Relaxed point defects in TaWB2 (Amm2)

Each is one defect in a periodic cell, named by the atoms that it adds and removes. Nearby atoms may have rearranged, and its site needn't be the most stable one. Unless it was free, the lattice is the bulk crystal's, which may come from another functional.

One interstitial H atom (B8HTa4W4), relaxed in r2SCAN with the lattice free:
17
Lattice="0 0 8.6332 -3.1171 -1.617 12.9499 0.0074 -6.4822 0" pbc="T T T"
B 0.001 -3.226 3.836
W -1.515 -6.498 7.42
W -1.549 -3.253 7.394
B -1.563 -4.868 9.109
B -1.561 -1.638 9.145
W -1.586 -4.867 11.737
W -1.559 -1.63 11.711
B -1.538 -6.497 13.426
B -1.547 -3.245 13.461
Ta -3.111 -4.84 14.193
Ta -3.114 -1.66 14.193
H -3.109 -6.491 15.143
B -3.109 -1.656 16.786
Ta -3.109 -6.491 18.531
Ta -3.113 -3.25 18.534
B -3.109 -6.491 21.069
B -3.113 -3.25 21.053
